Relaxed structures from a DFT study of Si on Al's site at the 1/2⟨110⟩ 60° dislocation in Al (Fm-3m)

They can include metastable forms and reference structures, such as a clean host or a free molecule. Learned potentials proposed many of the starting structures, and made any amorphous part.

The defect in the dipole's cell (Al629Si), relaxed in PBEsol with the first 426 atoms held:
630
Lattice="43.3893 0 -0.7098 1.2841 27.7781 0.7352 0 0 8.5178" pbc="T T T"
Al 25.912 0.876 -0.267
Al 20.826 1.059 -0.305
Al 42.283 10.453 -0.291
Al 27.617 3.15 -0.191
Al 22.583 3.271 -0.233
Al 24.313 5.518 -0.17
Al 40.767 8.048 -0.192
Al 32.639 3.179 -0.118
Al 37.671 3.33 -0.068
Al 29.294 5.449 -0.14
Al 34.268 5.519 -0.109
Al 39.254 5.678 -0.104
Al 26.018 7.792 -0.125
Al 30.944 7.769 -0.119
Al 21.109 7.94 -0.125
Al 35.867 7.873 -0.133
Al 22.811 10.21 -0.08
Al 41.154 1.187 -0.003
Al 42.734 3.523 -0.03
Al 24.48 12.485 -0.044
Al 2.209 8.272 0.344
Al 3.698 10.674 0.251
Al 23.665 24.211 0.286
Al 0.896 5.864 0.652
Al 2.873 1.386 0.794
Al 4.491 3.717 0.83
Al 44.328 24.488 0.819
Al 8.019 1.49 0.991
Al 23.372 0.953 1.127
Al 18.273 1.177 1.109
Al 13.153 1.408 1.09
Al 9.747 3.768 1.118
Al 6.125 5.994 1.135
Al 25.104 3.194 1.203
Al 20.053 3.373 1.179
Al 14.944 3.61 1.175
Al 21.814 5.596 1.242
Al 43.195 8.152 1.166
Al 30.129 3.143 1.265
Al 35.153 3.246 1.332
Al 26.805 5.466 1.262
Al 31.78 5.468 1.298
Al 36.758 5.592 1.316
Al 16.768 5.804 1.251
Al 41.759 5.77 1.322
Al 11.492 6.012 1.274
Al 28.48 7.762 1.299
Al 33.406 7.808 1.298
Al 23.559 7.853 1.292
Al 18.676 8.045 1.302
Al 38.322 7.954 1.264
Al 13.914 8.303 1.338
Al 25.244 10.131 1.331
Al 40.196 3.424 1.367
Al 9.278 8.399 1.398
Al 20.391 10.314 1.353
Al 15.6 10.571 1.396
Al 22.07 12.585 1.393
Al 17.28 12.84 1.433
Al 10.841 10.766 1.463
Al 12.485 13.056 1.479
Al 18.94 15.113 1.468
Al 14.131 15.335 1.505
Al 9.285 15.421 1.545
Al 20.624 17.385 1.509
Al 15.8 17.611 1.541
Al 2.543 26.828 1.519
Al 4.59 8.361 1.597
Al 6.091 10.733 1.584
Al 7.673 13.087 1.55
Al 4.438 15.35 1.617
Al 6.042 17.709 1.586
Al 10.927 17.733 1.557
Al 22.338 19.655 1.564
Al 2.744 19.945 1.594
Al 17.502 19.881 1.586
Al 12.593 20.028 1.586
Al 7.667 20.05 1.58
Al 19.306 22.127 1.638
Al 4.342 22.299 1.57
Al 14.298 22.302 1.631
Al 9.317 22.37 1.6
Al 5.97 24.639 1.578
Al 7.621 26.969 1.622
Al 2.851 12.971 1.67
Al 21.102 24.333 1.704
Al 16.026 24.549 1.694
Al 10.992 24.67 1.651
Al 12.698 26.944 1.728
Al 1.298 10.569 1.763
Al 22.895 26.523 1.777
Al 17.784 26.762 1.766
Al 1.9 3.621 2.147
Al 0.314 1.288 2.159
Al 3.465 5.945 2.217
Al 43.389 26.731 2.198
Al 5.437 1.463 2.298
Al 7.12 3.751 2.441
Al 43.83 12.869 2.449
Al 20.826 1.059 2.534
Al 15.714 1.298 2.523
Al 10.59 1.477 2.476
Al 42.283 10.453 2.548
Al 25.912 0.876 2.572
Al 27.617 3.15 2.649
Al 22.583 3.271 2.606
Al 17.508 3.488 2.596
Al 12.357 3.721 2.583
Al 40.767 8.048 2.648
Al 32.639 3.179 2.722
Al 29.294 5.449 2.7
Al 24.312 5.518 2.669
Al 34.268 5.519 2.73
Al 19.304 5.694 2.663
Al 39.254 5.678 2.736
Al 14.176 5.92 2.684
Al 8.78 6.023 2.666
Al 26.018 7.792 2.714
Al 30.943 7.769 2.72
Al 21.109 7.94 2.714
Al 35.867 7.873 2.706
Al 16.274 8.166 2.736
Al 41.154 1.187 2.837
Al 37.671 3.33 2.771
Al 42.734 3.523 2.809
Al 11.592 8.408 2.785
Al 22.811 10.21 2.76
Al 17.988 10.436 2.791
Al 13.221 10.698 2.846
Al 24.48 12.485 2.796
Al 19.672 12.708 2.832
Al 6.946 8.365 2.88
Al 8.466 10.761 2.934
Al 14.886 12.964 2.875
Al 10.078 13.096 2.929
Al 21.332 14.981 2.868
Al 16.541 15.235 2.907
Al 11.711 15.399 2.942
Al 18.22 17.507 2.947
Al 5.264 13.044 3.023
Al 6.861 15.402 2.995
Al 3.602 17.651 3.031
Al 8.484 17.739 2.988
Al 13.367 17.689 2.969
Al 19.935 19.776 2.998
Al 5.204 20.01 3.003
Al 15.051 19.967 3.008
Al 10.131 20.057 3.002
Al 1.852 22.226 2.984
Al 6.83 22.35 3.002
Al 11.806 22.353 3.037
Al 3.457 24.572 2.968
Al 8.481 24.676 3.034
Al 5.082 26.911 2.983
Al 3.698 10.674 3.091
Al 2.017 15.271 3.087
Al 21.842 22.017 3.05
Al 16.796 22.224 3.058
Al 23.665 24.211 3.125
Al 18.557 24.448 3.121
Al 13.506 24.626 3.097
Al 10.161 26.978 3.105
Al 2.209 8.272 3.184
Al 20.337 26.644 3.191
Al 15.237 26.868 3.173
Al 0.896 5.864 3.491
Al 2.873 1.386 3.633
Al 4.491 3.717 3.669
Al 44.328 24.488 3.658
Al 8.019 1.49 3.83
Al 18.273 1.177 3.948
Al 13.153 1.408 3.929
Al 23.372 0.953 3.966
Al 25.104 3.194 4.042
Al 20.053 3.373 4.018
Al 14.944 3.61 4.014
Al 9.747 3.768 3.958
Al 6.125 5.994 3.974
Al 43.195 8.152 4.005
Al 30.129 3.143 4.105
Al 26.805 5.466 4.102
Al 31.78 5.468 4.137
Al 21.814 5.596 4.082
Al 16.768 5.804 4.09
Al 11.492 6.012 4.114
Al 28.48 7.762 4.138
Al 33.406 7.808 4.137
Al 23.559 7.853 4.131
Al 18.676 8.045 4.142
Al 38.322 7.954 4.104
Al 35.153 3.246 4.171
Al 40.196 3.424 4.206
Al 36.758 5.592 4.155
Al 41.759 5.77 4.161
Al 13.914 8.303 4.177
Al 9.278 8.399 4.238
Al 25.244 10.131 4.17
Al 20.391 10.314 4.192
Al 15.6 10.571 4.235
Al 22.07 12.585 4.233
Al 10.841 10.766 4.302
Al 17.28 12.84 4.272
Al 12.485 13.056 4.318
Al 18.94 15.113 4.308
Al 14.131 15.335 4.344
Al 20.624 17.385 4.349
Al 4.59 8.361 4.436
Al 6.091 10.733 4.423
Al 7.673 13.087 4.389
Al 9.285 15.421 4.384
Al 15.8 17.611 4.38
Al 6.042 17.709 4.425
Al 10.927 17.733 4.397
Al 22.338 19.655 4.403
Al 2.744 19.945 4.433
Al 17.502 19.881 4.426
Al 12.593 20.028 4.425
Al 7.667 20.05 4.419
Al 4.342 22.299 4.409
Al 9.317 22.37 4.44
Al 5.97 24.639 4.417
Al 2.543 26.828 4.358
Al 2.851 12.971 4.509
Al 4.438 15.35 4.456
Al 19.306 22.127 4.477
Al 14.298 22.302 4.47
Al 21.102 24.333 4.543
Al 16.026 24.549 4.533
Al 10.992 24.67 4.49
Al 7.621 26.969 4.461
Al 1.298 10.569 4.602
Al 22.895 26.523 4.617
Al 17.784 26.762 4.605
Al 12.698 26.944 4.567
Al 0.314 1.288 4.998
Al 1.9 3.621 4.986
Al 43.389 26.731 5.037
Al 5.437 1.463 5.137
Al 3.465 5.945 5.056
Al 10.59 1.477 5.316
Al 7.12 3.751 5.281
Al 43.83 12.869 5.289
Al 25.912 0.876 5.411
Al 20.826 1.059 5.374
Al 15.714 1.298 5.362
Al 22.583 3.271 5.445
Al 17.508 3.488 5.436
Al 12.357 3.721 5.422
Al 42.283 10.453 5.387
Al 27.617 3.15 5.488
Al 29.294 5.449 5.539
Al 24.312 5.518 5.508
Al 19.304 5.694 5.502
Al 14.176 5.92 5.523
Al 8.78 6.023 5.506
Al 35.867 7.873 5.545
Al 40.767 8.048 5.487
Al 32.639 3.179 5.561
Al 37.671 3.33 5.61
Al 42.734 3.523 5.648
Al 34.268 5.519 5.57
Al 39.254 5.678 5.575
Al 26.018 7.792 5.553
Al 30.944 7.769 5.56
Al 21.109 7.94 5.553
Al 16.274 8.166 5.576
Al 11.592 8.408 5.624
Al 22.811 10.21 5.599
Al 17.988 10.436 5.63
Al 24.48 12.485 5.635
Al 41.154 1.187 5.676
Al 6.946 8.365 5.72
Al 13.221 10.698 5.685
Al 19.672 12.708 5.671
Al 14.886 12.964 5.714
Al 21.332 14.981 5.707
Al 16.541 15.235 5.746
Al 8.466 10.761 5.773
Al 10.078 13.096 5.768
Al 6.861 15.402 5.835
Al 11.711 15.399 5.781
Al 18.22 17.507 5.787
Al 8.484 17.739 5.827
Al 13.367 17.689 5.809
Al 19.935 19.776 5.837
Al 5.204 20.01 5.842
Al 15.051 19.967 5.847
Al 10.131 20.057 5.841
Al 1.852 22.226 5.823
Al 6.83 22.35 5.841
Al 3.457 24.572 5.807
Al 5.082 26.911 5.823
Al 3.698 10.674 5.93
Al 5.264 13.044 5.863
Al 2.017 15.271 5.926
Al 3.602 17.651 5.871
Al 21.842 22.017 5.889
Al 16.796 22.224 5.897
Al 11.806 22.353 5.877
Al 13.506 24.626 5.936
Al 8.481 24.676 5.873
Al 10.161 26.978 5.945
Al 2.209 8.272 6.023
Al 23.665 24.211 5.965
Al 18.557 24.448 5.96
Al 20.337 26.644 6.031
Al 15.237 26.868 6.012
Al 0.896 5.864 6.33
Al 2.873 1.386 6.472
Al 4.491 3.717 6.508
Al 44.328 24.488 6.497
Al 8.019 1.49 6.669
Al 23.372 0.953 6.806
Al 18.273 1.177 6.787
Al 13.153 1.408 6.769
Al 9.747 3.768 6.797
Al 6.125 5.994 6.814
Al 43.195 8.152 6.845
Al 30.129 3.143 6.944
Al 25.104 3.194 6.882
Al 20.053 3.373 6.858
Al 14.944 3.61 6.853
Al 26.805 5.466 6.941
Al 21.814 5.596 6.921
Al 16.768 5.804 6.929
Al 38.322 7.954 6.943
Al 35.153 3.246 7.01
Al 40.196 3.424 7.046
Al 31.78 5.468 6.976
Al 36.758 5.592 6.995
Al 41.759 5.77 7
Al 11.493 6.012 6.953
Al 28.48 7.762 6.977
Al 33.406 7.808 6.976
Al 23.559 7.853 6.971
Al 18.676 8.045 6.981
Al 13.914 8.303 7.016
Al 25.244 10.131 7.01
Al 20.391 10.314 7.032
Al 9.278 8.399 7.077
Al 15.6 10.571 7.074
Al 10.841 10.766 7.142
Al 22.07 12.585 7.072
Al 17.28 12.84 7.112
Al 18.94 15.113 7.147
Al 7.673 13.087 7.228
Al 12.485 13.056 7.157
Al 14.131 15.335 7.183
Al 9.285 15.421 7.223
Al 20.624 17.385 7.188
Al 15.8 17.611 7.219
Al 10.927 17.733 7.236
Al 22.338 19.655 7.243
Al 4.342 22.299 7.248
Al 2.543 26.828 7.197
Al 4.59 8.361 7.275
Al 6.091 10.733 7.262
Al 2.851 12.971 7.348
Al 4.438 15.35 7.295
Al 6.042 17.709 7.265
Al 2.744 19.945 7.273
Al 17.502 19.881 7.265
Al 12.593 20.028 7.264
Al 7.667 20.05 7.258
Al 19.306 22.127 7.316
Al 14.298 22.302 7.31
Al 9.317 22.37 7.279
Al 5.97 24.639 7.256
Al 10.992 24.67 7.33
Al 7.621 26.969 7.301
Al 1.298 10.569 7.442
Al 21.102 24.333 7.382
Al 16.026 24.549 7.372
Al 17.784 26.762 7.445
Al 12.698 26.944 7.406
Al 22.895 26.523 7.456
Al 0.314 1.288 7.838
Al 1.9 3.621 7.826
Al 3.465 5.945 7.895
Al 43.389 26.731 7.876
Al 5.437 1.463 7.977
Al 7.12 3.751 8.12
Al 43.83 12.869 8.128
Al 15.714 1.298 8.202
Al 10.59 1.477 8.155
Al 17.508 3.488 8.275
Al 12.357 3.721 8.262
Al 19.304 5.694 8.341
Al 8.78 6.023 8.345
Al 14.176 5.92 8.362
Al 16.274 8.166 8.415
Al 11.592 8.408 8.464
Al 17.988 10.436 8.47
Al 13.221 10.698 8.524
Al 19.672 12.708 8.511
Al 21.332 14.981 8.546
Al 6.946 8.365 8.559
Al 8.466 10.761 8.613
Al 14.886 12.964 8.553
Al 10.078 13.096 8.607
Al 16.541 15.235 8.586
Al 11.711 15.399 8.621
Al 18.22 17.507 8.626
Al 13.367 17.689 8.648
Al 3.457 24.572 8.647
Al 5.264 13.044 8.702
Al 6.861 15.402 8.674
Al 3.602 17.651 8.71
Al 8.484 17.739 8.667
Al 19.935 19.776 8.677
Al 5.204 20.01 8.681
Al 15.051 19.967 8.687
Al 10.131 20.057 8.68
Al 21.842 22.017 8.728
Al 1.852 22.226 8.663
Al 16.796 22.224 8.737
Al 6.83 22.35 8.681
Al 11.806 22.353 8.716
Al 8.481 24.676 8.713
Al 5.082 26.911 8.662
Al 2.017 15.271 8.766
Al 18.557 24.448 8.8
Al 13.506 24.626 8.776
Al 10.161 26.978 8.784
Al 20.337 26.644 8.87
Al 15.237 26.868 8.852
Al 39.008 12.649 -0.263
Al 30.99 0.845 -0.16
Al 37.443 10.25 -0.186
Al 34.174 12.468 -0.155
Al 36.064 0.986 -0.058
Al 27.685 10.087 -0.096
Al 32.57 10.11 -0.124
Al 29.327 12.399 -0.083
Al 30.942 14.736 -0.087
Al 26.13 14.765 -0.016
Al 29.35 19.416 0.061
Al 27.106 21.809 0.187
Al 32.489 21.787 0.303
Al 28.857 24.051 0.342
Al 25.457 26.413 0.371
Al 30.592 26.323 0.468
Al 34.115 24.066 0.644
Al 35.731 26.422 0.669
Al 37.713 21.949 0.815
Al 39.263 24.294 0.782
Al 40.843 26.629 0.753
Al 41.228 19.772 0.939
Al 42.745 22.14 0.855
Al 42.99 15.173 1.013
Al 39.712 17.372 1.04
Al 41.42 12.758 1.095
Al 38.165 14.953 1.139
Al 36.356 19.559 1.073
Al 28.45 0.841 1.194
Al 39.868 10.345 1.187
Al 36.594 12.549 1.213
Al 34.909 17.149 1.206
Al 33.527 0.903 1.317
Al 30.128 10.08 1.312
Al 35.009 10.169 1.269
Al 31.751 12.419 1.306
Al 33.348 14.778 1.277
Al 38.608 1.086 1.392
Al 26.901 12.421 1.359
Al 28.537 14.724 1.375
Al 23.727 14.858 1.427
Al 30.151 17.055 1.371
Al 31.677 19.439 1.416
Al 25.395 17.124 1.457
Al 27.031 19.412 1.516
Al 1.167 17.571 1.647
Al 29.822 21.793 1.63
Al 24.429 21.901 1.618
Al 26.251 24.1 1.718
Al 28.021 26.342 1.824
Al 31.488 24.056 1.851
Al 33.174 26.342 2.007
Al 35.171 21.876 2.138
Al 38.295 26.529 2.142
Al 36.712 24.197 2.157
Al 41.801 24.393 2.223
Al 43.675 19.864 2.325
Al 40.238 22.048 2.27
Al 42.13 17.475 2.401
Al 38.781 19.672 2.408
Al 40.578 15.064 2.492
Al 37.304 17.261 2.529
Al 39.009 12.648 2.576
Al 35.758 14.855 2.629
Al 30.991 0.844 2.679
Al 27.685 10.087 2.743
Al 32.57 10.11 2.715
Al 37.442 10.249 2.653
Al 34.173 12.472 2.684
Al 32.526 17.091 2.72
Al 34.018 19.46 2.675
Al 36.066 0.989 2.783
Al 29.327 12.4 2.757
Al 30.943 14.736 2.754
Al 26.129 14.765 2.823
Al 27.777 17.054 2.841
Al 23.014 17.252 2.906
Al 29.349 19.415 2.902
Al 24.705 19.52 2.965
Al 27.112 21.808 3.026
Al 32.483 21.814 3.14
Al 28.861 24.049 3.18
Al 25.457 26.414 3.211
Al 30.591 26.326 3.306
Al 34.117 24.088 3.489
Al 35.734 26.426 3.509
Al 39.265 24.295 3.622
Al 40.845 26.63 3.594
Al 37.718 21.954 3.66
Al 42.744 22.14 3.694
Al 41.223 19.771 3.775
Al 41.42 12.758 3.935
Al 42.99 15.172 3.852
Al 39.712 17.369 3.876
Al 36.392 19.551 3.932
Al 28.45 0.84 4.034
Al 39.868 10.346 4.026
Al 38.17 14.953 3.975
Al 34.914 17.155 4.047
Al 35.009 10.168 4.108
Al 31.751 12.419 4.146
Al 36.594 12.55 4.053
Al 33.35 14.782 4.117
Al 33.527 0.904 4.158
Al 38.608 1.085 4.232
Al 30.128 10.08 4.152
Al 26.901 12.422 4.198
Al 28.537 14.725 4.214
Al 30.155 17.063 4.213
Al 23.727 14.858 4.267
Al 25.396 17.125 4.297
Al 31.68 19.456 4.266
Al 27.035 19.414 4.358
Al 1.167 17.571 4.486
Al 29.826 21.792 4.469
Al 24.429 21.902 4.457
Al 26.251 24.1 4.556
Al 31.482 24.065 4.691
Al 28.02 26.343 4.662
Al 33.175 26.345 4.85
Al 35.162 21.866 4.97
Al 36.71 24.195 4.999
Al 38.295 26.528 4.982
Al 40.238 22.048 5.111
Al 41.802 24.394 5.064
Al 42.129 17.475 5.24
Al 43.674 19.864 5.163
Al 40.578 15.064 5.331
Al 38.797 19.668 5.253
Al 39.009 12.649 5.415
Al 37.311 17.249 5.367
Al 30.99 0.845 5.519
Al 37.443 10.25 5.492
Al 34.174 12.472 5.523
Al 35.758 14.855 5.468
Al 36.065 0.988 5.622
Al 27.685 10.087 5.583
Al 32.569 10.111 5.554
Al 29.327 12.4 5.596
Al 30.943 14.737 5.594
Al 32.528 17.093 5.562
Al 34.027 19.462 5.559
Al 26.13 14.766 5.662
Al 27.778 17.055 5.68
Al 23.014 17.251 5.745
Al 29.356 19.419 5.75
Al 24.704 19.52 5.803
Al 27.111 21.809 5.865
Al 32.473 21.828 5.979
Al 28.858 24.052 6.019
Al 25.457 26.414 6.049
Al 30.592 26.323 6.148
Al 34.124 24.082 6.332
Al 35.734 26.426 6.35
Al 40.842 26.629 6.433
Al 37.709 21.949 6.5
Al 42.745 22.14 6.533
Al 39.26 24.292 6.462
Al 41.227 19.771 6.617
Al 42.99 15.173 6.691
Al 39.713 17.368 6.718
Al 41.42 12.759 6.775
Al 38.168 14.953 6.817
Al 36.412 19.53 6.771
Al 28.451 0.84 6.873
Al 35.009 10.168 6.948
Al 39.868 10.346 6.865
Al 36.594 12.549 6.892
Al 34.915 17.154 6.89
Al 33.526 0.904 6.996
Al 30.127 10.08 6.991
Al 26.901 12.422 7.038
Al 31.75 12.419 6.984
Al 33.35 14.778 6.957
Al 38.606 1.084 7.071
Al 28.538 14.726 7.052
Al 23.727 14.857 7.106
Al 25.395 17.124 7.135
Al 30.156 17.066 7.051
Al 31.706 19.465 7.119
Al 27.031 19.413 7.196
Al 1.167 17.57 7.325
Al 29.815 21.797 7.311
Al 24.43 21.901 7.296
Al 26.25 24.102 7.395
Al 31.488 24.056 7.536
Al 28.02 26.344 7.502
Al 33.174 26.344 7.689
Al 35.128 21.792 7.811
Al 36.69 24.175 7.837
Al 38.287 26.521 7.822
Al 40.241 22.048 7.949
Al 41.802 24.394 7.902
Al 43.675 19.865 8.003
Al 42.13 17.475 8.08
Al 38.797 19.669 8.097
Al 40.577 15.064 8.171
Al 37.309 17.253 8.214
Al 35.757 14.853 8.307
Al 32.526 17.089 8.401
Si 34.02 19.393 8.366
Al 27.776 17.054 8.518
Al 23.014 17.251 8.584
Al 24.704 19.519 8.643
